Relaxed structures from a DFT study of Cr on C's site in SiC (P63mc)

They can include metastable forms and reference structures, such as a clean host or a free molecule. Learned potentials proposed many of the starting structures, and made any amorphous part.

A periodic cell (C47CrSi48, charge +4, atomic moments summing to 3 μB), relaxed in r2SCAN:
96
Lattice="0 0 10.0772 9.2335 5.3309 0 0 10.6619 0" pbc="T T T"
Si 0.025 5.335 0.001
Si 3.079 5.308 -0.001
Si 4.621 13.294 0.001
Cr 7.922 6.075 1.288
C 1.594 2.672 1.884
C 0.019 5.304 1.89
C 3.098 5.331 1.886
C 6.168 5.315 1.896
C 1.528 7.981 1.876
C 4.608 7.992 1.885
C 7.697 7.984 1.894
C 6.161 10.626 1.886
C 3.079 10.665 1.877
C 4.644 13.315 1.89
C 7.711 13.261 1.885
Si 1.567 4.457 2.541
Si 0.017 7.065 2.54
Si 3.087 7.094 2.541
Si 4.629 9.759 2.539
Si 3.112 12.432 2.542
Si 6.151 12.395 2.543
Si 4.597 4.41 2.558
Si 6.075 7.153 2.61
Si 1.661 9.693 2.57
Si 7.71 9.798 2.555
Si 0.122 1.955 2.681
Si 7.597 14.89 2.686
C 1.56 4.429 4.422
C 4.63 4.426 4.429
C 0.015 7.082 4.42
C 3.093 7.093 4.418
C 6.166 7.095 4.449
C 1.55 9.759 4.417
C 4.63 9.756 4.418
C 7.709 9.758 4.426
C 3.1 12.426 4.42
C 6.17 12.415 4.423
C 0.031 1.777 4.482
C 7.701 15.064 4.485
Si 1.552 7.959 5.043
Si 3.111 10.657 5.043
Si 1.596 2.672 5.074
Si 0.023 5.311 5.054
Si 3.092 5.32 5.054
Si 6.149 5.316 5.068
Si 4.612 7.991 5.063
Si 7.7 8 5.067
Si 0.026 10.64 5.052
Si 6.166 10.643 5.053
Si 4.638 13.306 5.055
Si 7.711 13.262 5.075
C 1.57 2.66 6.941
C 0.021 5.314 6.932
C 3.098 5.313 6.933
C 6.168 5.31 6.948
C 1.566 7.974 6.921
C 4.632 7.981 6.937
C 7.715 7.989 6.945
C 0.03 10.638 6.934
C 3.106 10.639 6.92
C 6.175 10.643 6.932
C 4.636 13.307 6.932
C 7.709 13.293 6.941
Si 0.034 3.55 7.545
Si 4.62 6.209 7.548
Si 7.711 6.209 7.49
Si 0.024 8.828 7.507
Si 6.161 8.877 7.547
Si 1.597 11.548 7.506
Si 6.171 14.179 7.546
Si 3.111 3.544 7.565
Si 1.561 6.196 7.556
Si 3.096 8.867 7.554
Si 4.643 11.533 7.556
Si 7.715 11.517 7.565
C 0.04 3.555 9.444
C 4.615 6.212 9.448
C 7.732 6.192 9.419
C 0.031 8.804 9.421
C 6.154 8.882 9.446
C 1.621 11.555 9.421
C 6.169 14.169 9.443
C 3.103 3.54 9.46
C 1.562 6.199 9.453
C 3.098 8.866 9.453
C 4.641 11.532 9.453
C 7.715 11.526 9.461
Si 0.144 10.573 9.704
Si 6.052 5.24 10.004
Si 7.713 8.127 10.013
Si 1.569 2.663 10.068
Si 1.581 7.957 10.064
Si 4.627 7.984 10.074
Si 3.127 10.634 10.065
Si 6.17 10.661 10.076
Si 7.705 13.292 10.069

A periodic cell (C91CrSi92, charge +2, atomic moments summing to 1.5 μB), relaxed in r2SCAN:
184
Lattice="1.5389 7.9964 10.0772 10.7724 7.9964 0 -9.2335 10.6619 0" pbc="T T T"
Si -3.081 5.341 0.004
Si 0.006 5.344 0
Si -1.541 7.994 0.004
Si 1.535 7.998 0.001
Si -3.076 10.658 0.003
Si -0.002 10.658 0.006
Si 3.073 10.661 -0.001
Si -4.618 13.328 0
Si -1.543 13.321 0.003
Si 1.538 13.322 0.001
Cr 9.587 8.688 1.373
C 1.583 2.714 1.889
C 0 5.33 1.889
C 3.089 5.349 1.883
C -4.634 7.998 1.886
C -1.548 7.995 1.891
C 1.537 7.997 1.889
C 4.625 8.004 1.885
C 7.685 8.007 1.886
C -6.196 10.682 1.872
C -3.098 10.657 1.89
C -0.011 10.655 1.892
C 3.071 10.661 1.887
C 6.136 10.678 1.885
C 9.225 10.661 1.896
C -4.611 13.33 1.888
C -1.548 13.306 1.89
C 1.535 13.317 1.889
C 4.603 13.34 1.886
C 7.692 13.322 1.891
C -0.021 15.933 1.892
C -3.074 15.995 1.886
C 3.036 16.015 1.872
Si -1.537 4.463 2.54
Si 1.559 4.482 2.524
Si -3.087 7.112 2.522
Si -0.006 7.114 2.518
Si 3.081 7.117 2.515
Si 6.142 7.097 2.534
Si -4.637 9.769 2.52
Si -1.552 9.77 2.523
Si 1.531 9.773 2.518
Si 4.602 9.778 2.521
Si -3.083 12.428 2.522
Si -0.005 12.427 2.524
Si 3.073 12.436 2.52
Si -6.14 12.457 2.527
Si 6.141 12.458 2.526
Si -4.616 15.108 2.518
Si -1.562 15.066 2.528
Si 1.527 15.079 2.528
Si 4.602 15.117 2.52
Si 3.06 17.779 2.507
Si 7.625 9.813 2.576
Si 10.884 9.932 2.672
Si -0.085 17.602 2.668
C 1.544 4.452 4.415
C -0.004 7.109 4.41
C 3.081 7.111 4.405
C -4.636 9.777 4.409
C -1.548 9.771 4.417
C 1.535 9.773 4.411
C 4.616 9.776 4.412
C 7.69 9.775 4.436
C -6.158 12.448 4.417
C -3.083 12.433 4.415
C -0.004 12.432 4.419
C 3.073 12.44 4.411
C 6.148 12.444 4.416
C 9.226 12.444 4.419
C -4.613 15.103 4.408
C -1.544 15.092 4.42
C 1.528 15.099 4.419
C 4.601 15.114 4.409
C 7.686 15.108 4.415
C -3.079 17.768 4.414
C 3.044 17.788 4.389
C -0.021 17.741 4.496
C 1.554 20.469 4.498
Si -0.001 5.334 5.032
Si -1.544 7.996 5.032
Si 1.54 7.996 5.019
Si 4.617 7.998 5.028
Si -3.089 10.659 5.034
Si -0.005 10.655 5.034
Si 3.074 10.666 5.026
Si -4.612 13.329 5.04
Si -1.544 13.315 5.041
Si 1.535 13.32 5.039
Si 4.606 13.334 5.035
Si 7.683 13.334 5.04
Si -6.144 15.997 5.028
Si -3.079 15.986 5.041
Si 3.06 15.994 5.034
Si 6.144 15.996 5.033
Si 4.606 18.67 5.032
Si 6.142 10.671 5.051
Si 9.223 10.681 5.071
Si -0.01 15.957 5.082
Si -1.559 18.656 5.069
Si 1.527 18.664 5.062
Si 3.104 21.35 5.081
C 1.551 7.989 6.911
C -3.083 10.658 6.922
C 0.002 10.656 6.934
C 3.08 10.671 6.911
C 6.152 10.664 6.933
C -4.614 13.324 6.926
C -1.539 13.321 6.929
C 1.537 13.326 6.926
C 4.613 13.333 6.923
C 7.689 13.328 6.925
C 10.767 13.321 6.915
C -6.14 15.985 6.91
C -3.075 15.988 6.926
C 3.07 16 6.921
C 6.149 15.994 6.92
C 9.234 15.989 6.928
C -4.603 18.652 6.909
C -1.542 18.658 6.943
C 1.535 18.658 6.938
C 4.606 18.657 6.92
C -0.006 21.325 6.944
C -0.004 15.979 6.952
C 3.086 21.331 6.951
Si 0.008 8.874 7.522
Si 3.106 8.895 7.501
Si -1.547 11.547 7.545
Si 1.545 11.554 7.544
Si 9.23 14.207 7.543
Si -7.685 16.853 7.503
Si -4.61 16.878 7.549
Si 7.685 16.882 7.541
Si 4.616 11.558 7.556
Si 7.689 11.554 7.566
Si -3.077 14.211 7.56
Si -0.002 14.205 7.57
Si 3.075 14.22 7.554
Si 6.151 14.219 7.554
Si -1.543 16.876 7.57
Si 1.534 16.879 7.569
Si 4.611 16.882 7.554
Si -3.076 19.549 7.562
Si -0.003 19.546 7.572
Si 3.076 19.548 7.567
Si 6.15 19.545 7.552
Si 1.538 22.212 7.566
Si 4.629 22.21 7.564
C 3.143 8.904 9.388
C -1.553 11.555 9.445
C 1.551 11.558 9.444
C 3.078 14.22 9.45
C 6.156 14.219 9.449
C 9.23 14.202 9.442
C -4.614 16.879 9.448
C 7.679 16.89 9.441
C 10.784 16.864 9.439
C 6.154 19.541 9.449
C 3.096 24.813 9.391
C 4.615 11.555 9.451
C -3.079 14.212 9.455
C 0 14.209 9.461
C -1.54 16.878 9.459
C 1.536 16.879 9.459
C 4.612 16.881 9.45
C -3.068 19.549 9.454
C 0 19.543 9.461
C 3.075 19.543 9.457
C -1.542 22.21 9.457
C 1.536 22.211 9.458
C 4.624 22.201 9.455
Si -7.555 18.58 9.832
Si -0.002 10.744 10.032
Si 9.157 15.955 10.029
Si 3.086 10.668 10.071
Si 4.617 13.333 10.073
Si 7.684 13.318 10.075
Si -3.077 15.988 10.074
Si 6.142 15.992 10.075
Si -4.591 18.656 10.058
Si 7.684 18.662 10.075
Si 6.156 21.317 10.076
Si 1.537 23.981 10.074
Si 4.631 23.967 10.059

A periodic cell (C91CrSi92, atomic moments summing to 1.5 μB), relaxed in r2SCAN:
184
Lattice="1.5389 7.9964 10.0772 10.7724 7.9964 0 -9.2335 10.6619 0" pbc="T T T"
Si 3.08 5.33 0.002
Si 1.54 7.995 0
Si 4.618 7.997 0
Si -3.078 10.661 -0.001
Si 3.082 10.66 0
Si -4.623 13.324 0.003
Si -1.541 13.325 0.001
Si 4.624 13.325 -0.001
Cr -8.363 11.164 1.535
C 1.53 2.669 1.895
C -0.001 5.341 1.885
C 3.086 5.331 1.887
C -4.616 8.003 1.885
C -1.535 8.003 1.882
C 1.551 7.998 1.885
C 4.645 7.994 1.886
C 7.762 8.023 1.864
C -6.159 10.658 1.896
C -3.077 10.67 1.886
C 0.001 10.663 1.884
C 3.083 10.656 1.886
C 6.152 10.659 1.882
C 9.163 10.751 1.886
C -4.617 13.33 1.89
C -1.527 13.347 1.886
C 1.545 13.314 1.885
C 4.634 13.296 1.886
C 7.678 13.36 1.879
C 3.122 15.888 1.891
C -3.052 16.005 1.88
C 0.062 16.032 1.867
Si 0.252 17.913 2.406
Si 1.539 4.446 2.518
Si -1.568 4.498 2.517
Si -3.08 7.126 2.511
Si 0.007 7.117 2.51
Si 3.097 7.11 2.512
Si 6.215 7.121 2.507
Si -4.619 9.778 2.522
Si -1.538 9.778 2.511
Si 1.543 9.775 2.51
Si 4.622 9.77 2.515
Si 7.687 9.785 2.514
Si 0.004 12.441 2.51
Si 3.084 12.429 2.518
Si 6.164 12.429 2.516
Si -3.067 12.45 2.517
Si -4.597 15.114 2.514
Si -1.495 15.145 2.507
Si 1.552 15.084 2.516
Si 4.651 15.053 2.524
Si -6.147 12.448 2.556
Si 10.644 9.994 2.684
Si 3.204 17.549 2.687
C 1.549 4.455 4.41
C 0.003 7.112 4.399
C 3.093 7.114 4.403
C -4.604 9.779 4.416
C -1.534 9.777 4.402
C 1.542 9.776 4.402
C 4.621 9.775 4.411
C 7.7 9.783 4.413
C -6.157 12.441 4.437
C -3.068 12.448 4.41
C 0.005 12.446 4.401
C 3.083 12.435 4.414
C 6.16 12.434 4.413
C 9.223 12.455 4.411
C -4.598 15.109 4.404
C -1.514 15.123 4.402
C 1.557 15.101 4.415
C 4.631 15.09 4.421
C 7.691 15.109 4.402
C -3.05 17.779 4.403
C 0.056 17.8 4.372
C 3.126 17.731 4.523
C 1.527 20.497 4.52
Si -0.004 5.335 5.021
Si -1.542 7.997 5.016
Si 1.545 7.998 5.015
Si 4.635 7.998 5.027
Si -3.065 10.67 5.033
Si 0.003 10.671 5.018
Si 3.079 10.659 5.034
Si 6.158 10.659 5.038
Si -4.605 13.335 5.04
Si -1.527 13.343 5.027
Si 1.543 13.326 5.035
Si 4.623 13.316 5.043
Si 7.688 13.337 5.038
Si -6.137 15.998 5.02
Si -3.056 16.002 5.025
Si 0.027 16.023 5.011
Si 6.16 15.995 5.039
Si -1.5 18.661 5.012
Si 1.561 18.672 5.046
Si 9.207 10.693 5.084
Si 3.095 15.956 5.088
Si 4.645 18.658 5.075
Si 3.089 21.352 5.071
C 1.531 7.99 6.901
C -3.074 10.666 6.921
C -0.002 10.675 6.898
C 3.073 10.657 6.925
C 6.153 10.661 6.928
C -4.608 13.331 6.927
C -1.533 13.337 6.917
C 1.543 13.327 6.924
C 4.617 13.32 6.932
C 7.687 13.328 6.926
C 10.76 13.318 6.899
C -6.139 15.986 6.901
C -3.068 15.998 6.917
C 0.011 16.003 6.912
C 6.154 15.994 6.925
C 9.218 15.986 6.894
C -4.615 18.658 6.92
C -1.527 18.66 6.914
C 1.551 18.665 6.937
C 3.089 21.332 6.947
C 3.083 15.976 6.959
C 4.63 18.663 6.95
C -0.016 21.334 6.955
Si -0.03 8.898 7.49
Si 3.072 8.879 7.544
Si -1.537 11.559 7.548
Si 1.534 11.55 7.548
Si 0.005 14.225 7.547
Si 9.23 14.215 7.543
Si -7.696 16.849 7.492
Si -4.611 16.88 7.544
Si -1.529 16.886 7.547
Si 7.692 16.884 7.548
Si -3.071 19.545 7.548
Si 4.614 11.544 7.559
Si 7.683 11.555 7.573
Si -3.07 14.223 7.551
Si 3.08 14.204 7.573
Si 6.153 14.217 7.56
Si 1.544 16.885 7.562
Si 4.621 16.88 7.569
Si 0.003 19.548 7.562
Si 3.086 19.551 7.569
Si 6.166 19.552 7.565
Si 1.537 22.212 7.561
Si 4.628 22.215 7.564
C 3.067 8.879 9.44
C -1.54 11.557 9.444
C 1.527 11.553 9.445
C -3.077 14.22 9.445
C 0 14.222 9.444
C 9.236 14.215 9.44
C -4.618 16.875 9.443
C -1.539 16.884 9.445
C 7.683 16.882 9.441
C 10.698 16.907 9.356
C -3.08 19.545 9.449
C 3.065 24.801 9.359
C 4.612 11.546 9.456
C 3.078 14.209 9.462
C 6.155 14.216 9.452
C 1.54 16.882 9.454
C 4.617 16.879 9.458
C -0.002 19.545 9.455
C 3.082 19.545 9.458
C 6.16 19.548 9.454
C -1.547 22.211 9.462
C 1.535 22.2 9.45
C 4.625 22.211 9.455
Si 1.405 7.92 9.821
Si -0.005 10.661 10.071
Si 3.06 10.677 10.06
Si -1.54 13.335 10.069
Si 1.533 13.331 10.076
Si 7.698 13.33 10.073
Si -3.075 15.993 10.072
Si 0 15.997 10.072
Si 9.219 15.998 10.061
Si -4.61 18.639 10.059
Si 1.54 18.659 10.076
Si 7.696 18.658 10.071
Si 3.082 21.321 10.075
Si 1.539 23.972 10.064
Si 4.617 23.988 10.075

A periodic cell (C91CrSi92, charge -2), relaxed in r2SCAN:
184
Lattice="1.5389 7.9964 10.0772 10.7724 7.9964 0 -9.2335 10.6619 0" pbc="T T T"
Si -1.519 2.633 0.015
Si 1.489 2.658 0
Si -0.007 5.328 0
Si 3.075 5.319 0.002
Si -4.637 13.318 0.005
Si 3.061 16.031 0.02
Cr -8.301 11.202 1.509
C 1.539 2.691 1.897
C -0.004 5.347 1.885
C 3.089 5.336 1.885
C -4.616 8.005 1.886
C -1.536 8.008 1.879
C 1.553 8.002 1.88
C 4.653 7.999 1.881
C 7.784 8.032 1.854
C -6.137 10.659 1.898
C -3.074 10.674 1.886
C 0.002 10.666 1.881
C 3.085 10.659 1.882
C 6.155 10.66 1.879
C 9.161 10.765 1.905
C -4.624 13.329 1.891
C 1.545 13.313 1.882
C 4.642 13.296 1.884
C -1.526 13.355 1.884
C 7.68 13.368 1.876
C 3.131 15.88 1.91
C -3.048 16.011 1.876
C 0.08 16.049 1.858
Si 0.376 17.986 2.348
Si 1.54 4.433 2.508
Si -1.569 4.496 2.517
Si -3.084 7.129 2.506
Si 0.007 7.118 2.503
Si 3.104 7.111 2.506
Si 6.24 7.13 2.495
Si -4.632 9.789 2.514
Si -1.539 9.784 2.507
Si 1.545 9.779 2.506
Si 4.628 9.774 2.508
Si 7.699 9.791 2.507
Si 0.003 12.447 2.505
Si 3.089 12.436 2.511
Si 6.17 12.43 2.509
Si -3.074 12.457 2.512
Si -4.598 15.112 2.507
Si 1.561 15.091 2.509
Si 4.65 15.056 2.526
Si -1.478 15.165 2.495
Si 10.656 9.931 2.646
Si -6.179 12.432 2.563
Si 3.153 17.593 2.647
C 1.55 4.465 4.405
C 0.005 7.118 4.391
C 3.097 7.118 4.395
C -4.596 9.779 4.415
C -1.531 9.78 4.399
C 1.546 9.78 4.395
C 4.625 9.778 4.404
C 7.703 9.788 4.41
C -6.16 12.441 4.443
C 0.007 12.449 4.398
C 3.085 12.439 4.407
C 6.163 12.435 4.408
C -3.068 12.452 4.409
C 9.223 12.463 4.409
C -4.597 15.111 4.4
C -1.509 15.13 4.395
C 1.56 15.104 4.412
C 4.638 15.088 4.424
C 7.692 15.111 4.398
C -3.042 17.783 4.393
C 0.074 17.814 4.357
C 3.137 17.72 4.516
C 1.522 20.515 4.515
Si -0.003 5.338 5.013
Si -1.541 7.998 5.008
Si 1.548 8.001 5.012
Si 4.641 7.999 5.021
Si -3.066 10.671 5.03
Si 0.006 10.673 5.014
Si 3.084 10.662 5.03
Si 6.165 10.66 5.034
Si -4.612 13.335 5.037
Si -1.525 13.35 5.022
Si 1.546 13.333 5.03
Si 4.627 13.318 5.041
Si 7.691 13.339 5.034
Si -6.138 16.001 5.015
Si -3.053 16.008 5.017
Si 0.035 16.041 4.997
Si 6.163 15.999 5.035
Si -1.483 18.665 4.999
Si 1.579 18.685 5.025
Si 9.216 10.698 5.078
Si 3.102 15.965 5.082
Si 4.64 18.651 5.064
Si 3.079 21.356 5.062
C 1.532 7.991 6.888
C -3.07 10.669 6.92
C 0 10.675 6.89
C 3.073 10.658 6.914
C 6.152 10.661 6.922
C -4.608 13.335 6.927
C -1.531 13.338 6.914
C 1.541 13.326 6.92
C 4.615 13.319 6.931
C 7.685 13.331 6.923
C 10.757 13.321 6.887
C -6.14 15.99 6.894
C -3.068 16.001 6.91
C 0.012 16.009 6.906
C 6.155 15.995 6.924
C 9.218 15.987 6.881
C -4.613 18.658 6.908
C -1.527 18.664 6.908
C 1.553 18.672 6.935
C 4.632 18.665 6.948
C 3.089 21.339 6.946
C 3.082 15.974 6.96
C -0.021 21.339 6.955
Si -0.027 8.893 7.49
Si 1.535 11.546 7.549
Si -3.07 14.226 7.55
Si 0.007 14.23 7.543
Si 9.231 14.218 7.539
Si -7.7 16.854 7.493
Si -4.615 16.884 7.545
Si -1.53 16.892 7.543
Si 7.696 16.884 7.544
Si 3.072 8.878 7.555
Si 4.611 11.539 7.564
Si -1.53 11.557 7.553
Si 7.679 11.555 7.572
Si 3.077 14.204 7.572
Si 6.151 14.216 7.559
Si 1.545 16.891 7.556
Si 4.62 16.883 7.564
Si -3.076 19.545 7.553
Si 0.003 19.553 7.558
Si 3.087 19.557 7.564
Si 6.167 19.555 7.562
Si 1.534 22.217 7.556
Si 4.625 22.224 7.568
C 10.699 16.894 9.334
C 3.051 24.808 9.337
C 3.078 8.886 9.411
C -1.528 11.553 9.447
C 1.52 11.556 9.44
C -3.075 14.221 9.444
C 0 14.226 9.441
C 9.232 14.217 9.434
C -4.621 16.868 9.438
C -1.542 16.886 9.444
C 7.683 16.885 9.435
C -3.091 19.543 9.449
C 1.531 22.203 9.446
C 4.602 11.54 9.454
C 3.076 14.208 9.46
C 6.151 14.215 9.45
C 1.539 16.886 9.452
C 4.618 16.881 9.456
C -0.006 19.548 9.454
C 3.083 19.55 9.456
C 6.163 19.551 9.451
C -1.555 22.214 9.461
C 4.624 22.225 9.459
Si 12.193 15.923 9.896
Si -1.538 13.331 10.068
Si 7.699 13.332 10.07
Si -3.083 15.997 10.074
Si -0.003 16 10.069
Si 3.078 15.991 10.072
Si 6.16 15.994 10.073
Si 9.231 16.006 10.054
Si -4.646 18.624 10.076
Si -1.551 18.663 10.076
Si 1.538 18.665 10.072
Si 4.623 18.662 10.073
Si 7.705 18.661 10.069
Si -0.006 21.328 10.074
Si 3.083 21.332 10.072
Si 6.159 21.329 10.075
Si 1.548 23.981 10.058

A periodic cell (C91CrSi92, charge -1, atomic moments summing to 0.8 μB), relaxed in r2SCAN:
184
Lattice="1.5389 7.9964 10.0772 10.7724 7.9964 0 -9.2335 10.6619 0" pbc="T T T"
Si -1.539 2.651 0.007
Si -0.007 5.327 0.001
Si 3.077 5.323 0.004
Si 4.614 7.996 0
Si -3.08 10.664 -0.001
Si 3.082 10.664 0
Si -4.629 13.325 0.006
Si -1.543 13.327 -0.001
Si 4.622 13.333 0
Si 3.071 16.012 0.009
Cr -8.326 11.129 1.473
C 1.54 2.674 1.892
C -0.003 5.339 1.887
C 3.087 5.33 1.887
C -4.613 8.005 1.885
C -1.535 8.003 1.881
C 1.55 7.998 1.883
C 4.648 7.995 1.885
C 7.773 8.024 1.859
C -6.146 10.656 1.895
C -3.073 10.671 1.886
C 0.002 10.664 1.882
C 3.082 10.659 1.885
C 6.151 10.659 1.882
C 9.171 10.744 1.899
C -4.62 13.328 1.892
C -1.527 13.35 1.885
C 1.545 13.316 1.884
C 4.634 13.302 1.886
C 7.68 13.358 1.879
C 3.124 15.905 1.905
C -3.051 16.005 1.878
C 0.068 16.039 1.864
Si 0.321 17.948 2.368
Si 1.539 4.434 2.514
Si -1.565 4.485 2.52
Si -3.08 7.123 2.509
Si 0.007 7.113 2.509
Si 3.099 7.109 2.509
Si 6.226 7.122 2.502
Si -4.623 9.783 2.519
Si -1.538 9.779 2.51
Si 1.543 9.775 2.509
Si 4.622 9.771 2.514
Si 7.694 9.786 2.51
Si 0.003 12.445 2.507
Si 3.085 12.433 2.516
Si 6.164 12.43 2.514
Si -3.071 12.454 2.515
Si -4.598 15.11 2.511
Si 1.557 15.092 2.514
Si 4.648 15.063 2.525
Si -1.489 15.153 2.503
Si 10.667 9.902 2.641
Si -6.169 12.436 2.556
Si 3.176 17.592 2.711
C 1.547 4.458 4.408
C 0.001 7.112 4.397
C 3.093 7.114 4.4
C -4.599 9.778 4.418
C -1.534 9.777 4.401
C 1.542 9.777 4.399
C 4.62 9.775 4.409
C 7.701 9.783 4.411
C -6.159 12.438 4.439
C -3.069 12.45 4.41
C 0.005 12.448 4.398
C 3.082 12.437 4.412
C 6.16 12.433 4.411
C 9.222 12.456 4.412
C -4.599 15.11 4.403
C -1.512 15.126 4.399
C 1.559 15.102 4.415
C 4.633 15.087 4.423
C 7.69 15.108 4.4
C -3.046 17.778 4.399
C 0.067 17.805 4.361
C 3.139 17.718 4.55
C 1.524 20.5 4.508
Si -0.005 5.334 5.02
Si -1.545 7.995 5.011
Si 1.544 7.997 5.012
Si 4.638 7.996 5.023
Si -3.065 10.67 5.032
Si 0.003 10.674 5.013
Si 3.079 10.66 5.032
Si 6.161 10.658 5.035
Si -4.61 13.334 5.037
Si -1.527 13.346 5.024
Si 1.543 13.329 5.034
Si 4.623 13.315 5.043
Si 7.688 13.336 5.037
Si -6.14 15.997 5.017
Si -3.055 16.003 5.022
Si 0.031 16.032 5.003
Si 6.161 15.995 5.038
Si -1.489 18.66 5.003
Si 1.57 18.677 5.037
Si 9.215 10.69 5.076
Si 3.1 15.953 5.096
Si 4.648 18.655 5.08
Si 3.081 21.349 5.063
C 1.527 7.99 6.894
C -3.073 10.668 6.922
C -0.005 10.677 6.89
C 3.071 10.656 6.921
C 6.151 10.661 6.924
C -4.608 13.335 6.926
C -1.534 13.338 6.915
C 1.54 13.324 6.924
C 4.615 13.318 6.933
C 7.684 13.327 6.925
C 10.757 13.318 6.897
C -6.141 15.989 6.899
C -3.07 16.001 6.915
C 0.012 16.004 6.909
C 6.151 15.993 6.925
C 9.21 15.984 6.885
C -4.616 18.658 6.914
C -1.528 18.661 6.909
C 1.551 18.666 6.937
C 3.088 21.333 6.946
C 3.083 15.969 6.967
C 4.633 18.665 6.957
C -0.018 21.333 6.953
Si -0.04 8.898 7.477
Si 3.069 8.877 7.549
Si 1.531 11.546 7.549
Si 0.005 14.226 7.546
Si 9.228 14.215 7.542
Si -7.699 16.852 7.494
Si -4.614 16.882 7.545
Si -1.528 16.888 7.543
Si 7.688 16.885 7.547
Si -3.074 19.545 7.547
Si 4.611 11.54 7.563
Si -1.536 11.56 7.551
Si 7.682 11.553 7.571
Si -3.07 14.226 7.551
Si 3.077 14.2 7.577
Si 6.15 14.216 7.56
Si 1.544 16.886 7.56
Si 4.619 16.881 7.571
Si 0.004 19.548 7.558
Si 3.085 19.553 7.568
Si 6.167 19.557 7.568
Si 1.535 22.211 7.559
Si 4.626 22.219 7.564
C 10.668 16.913 9.325
C 3.069 8.877 9.426
C 1.521 11.549 9.444
C -1.538 11.557 9.447
C -3.075 14.222 9.445
C 0 14.222 9.444
C 9.232 14.216 9.438
C -4.617 16.873 9.442
C -1.539 16.886 9.443
C 7.674 16.885 9.44
C -3.08 19.548 9.446
C 1.533 22.201 9.449
C 3.057 24.815 9.354
C 4.606 11.542 9.454
C 3.076 14.205 9.464
C 6.152 14.216 9.452
C 1.54 16.882 9.453
C 4.615 16.881 9.46
C -0.003 19.546 9.452
C 3.081 19.547 9.458
C 6.159 19.554 9.456
C -1.55 22.212 9.461
C 4.621 22.221 9.458
Si 12.142 15.945 9.83
Si 3.045 10.664 10.074
Si -1.54 13.332 10.07
Si 7.696 13.33 10.073
Si -3.076 15.995 10.073
Si -0.001 15.997 10.071
Si 3.078 15.989 10.076
Si 9.213 16.002 10.057
Si -4.612 18.636 10.06
Si 1.539 18.66 10.074
Si 7.696 18.661 10.072
Si 3.082 21.326 10.075
Si 1.541 23.977 10.063
